Relaxed point defects in ScNBe4C2 (R3m)

Each is one defect in a periodic cell, named by the atoms that it adds and removes. Nearby atoms may have rearranged, and its site needn't be the most stable one. Unless it was free, the lattice is the bulk crystal's, which may come from another functional.

One N vacancy (Be64C32N15Sc16), relaxed in r2SCAN:
127
Lattice="6.1757 -3.5655 -7.6958 0 7.131 -7.6958 0 0 23.0874" pbc="T T T"
C 4.633 2.675 -11.547
Be 4.636 2.677 -9.632
C 4.634 0.892 -9.069
C 3.089 3.568 -9.069
N 4.634 2.676 -6.192
Be 4.646 0.901 -5.689
Be 3.103 3.573 -5.689
Be 4.636 -2.676 -4.437
Be 3.111 -0.017 -4.423
Be 1.54 2.702 -4.423
Be 4.638 2.678 -4.437
Be 0 5.353 -4.437
C 3.091 -1.785 -3.852
C 0 3.57 -3.852
C 4.634 0.892 -3.848
C 3.089 3.567 -3.848
Be 4.64 -0.9 -3.188
Be 3.103 1.792 -3.198
Be 1.541 4.468 -3.188
Be 3.089 -1.783 -1.939
Be 1.541 0.89 -1.942
Be 4.633 0.883 -1.938
Be 0 3.567 -1.939
Be 3.081 3.571 -1.938
C 1.542 -0.89 -1.383
C 4.631 -0.894 -1.373
C 0 1.781 -1.383
C 3.086 1.782 -1.375
C 1.541 4.457 -1.373
Sc 4.635 -2.676 -0.052
Sc 4.593 2.652 -0.068
Sc 0 5.352 -0.052
Sc 3.083 -0.011 -0.049
Sc 1.532 2.676 -0.049
N 3.09 -1.784 1.501
N 1.546 0.892 1.5
N 4.636 0.882 1.506
N 0 3.568 1.501
N 3.082 3.574 1.506
Be 1.544 -0.891 2.008
Be 4.633 -0.908 2.007
Be 0 1.783 2.008
Be 3.083 1.78 2.011
Be 1.53 4.466 2.007
Be 3.087 -1.782 3.263
Be 1.54 0.889 3.259
Be 4.605 0.88 3.273
Be 3.065 3.548 3.273
Be 0 3.564 3.263
C 1.543 -0.891 3.844
C 4.631 -0.893 3.848
C 0 1.782 3.844
C 3.084 1.781 3.844
C 1.542 4.457 3.848
Be 4.637 -2.677 4.508
Be 0 0 4.504
Be 3.077 -0.003 4.508
Be 1.536 2.666 4.508
Be 4.633 2.675 4.492
Be 0 5.354 4.508
Be 1.539 -0.889 5.76
Be 4.624 -0.888 5.758
Be 0 1.778 5.76
Be 3.087 1.782 5.756
Be 1.542 4.448 5.758
C 4.633 -2.675 6.336
C 0 0 6.323
C 3.086 0.002 6.323
C 1.545 2.672 6.323
C 4.633 2.675 6.313
C 0 5.35 6.336
Sc 3.083 -1.78 7.633
Sc 1.541 0.89 7.644
Sc 4.625 0.901 7.647
Sc 0 3.56 7.633
Sc 3.092 3.555 7.647
N 1.541 -0.89 9.199
N 4.621 -0.89 9.202
N 0 1.78 9.199
N 3.085 1.781 9.197
N 1.539 4.447 9.202
Be 4.46 -2.575 9.738
Be 0 0 9.7
Be 3.073 0.008 9.703
Be 1.543 2.657 9.703
Be 4.632 2.674 9.704
Be 0 5.149 9.738
Be 1.537 -0.888 10.955
Be 4.635 -0.863 10.969
Be 0 1.775 10.955
Be 3.089 1.784 10.959
Be 1.57 4.446 10.969
C 4.638 -2.678 11.511
C 0 0 11.544
C 3.087 0.001 11.544
C 1.545 2.672 11.544
C 0 5.355 11.511
Be 3.072 -1.774 12.193
Be 1.539 0.888 12.204
Be 4.635 0.903 12.204
Be 0 3.548 12.193
Be 3.099 3.562 12.204
Be 4.634 -2.676 13.45
Be 0 5.351 13.45
Be 0 0 13.476
Be 3.094 0.006 13.454
Be 1.552 2.677 13.454
C 3.09 -1.784 14.016
C 1.542 0.891 14.032
C 0 3.567 14.016
Sc 1.583 -0.914 15.323
Sc 4.643 -0.89 15.343
Sc 0 1.827 15.323
Sc 3.093 1.786 15.328
Sc 1.551 4.466 15.343
N 4.63 -2.673 16.892
N 3.094 0.009 16.897
N 1.554 2.675 16.897
N 0 5.346 16.892
Be 3.092 -1.785 17.403
Be 1.716 0.991 17.434
Be 0 3.571 17.403
Be 0 0 18.599
C 1.538 0.888 19.207
Be 1.542 -0.89 19.883
Be 0 1.781 19.883
Sc 0 0 23.038
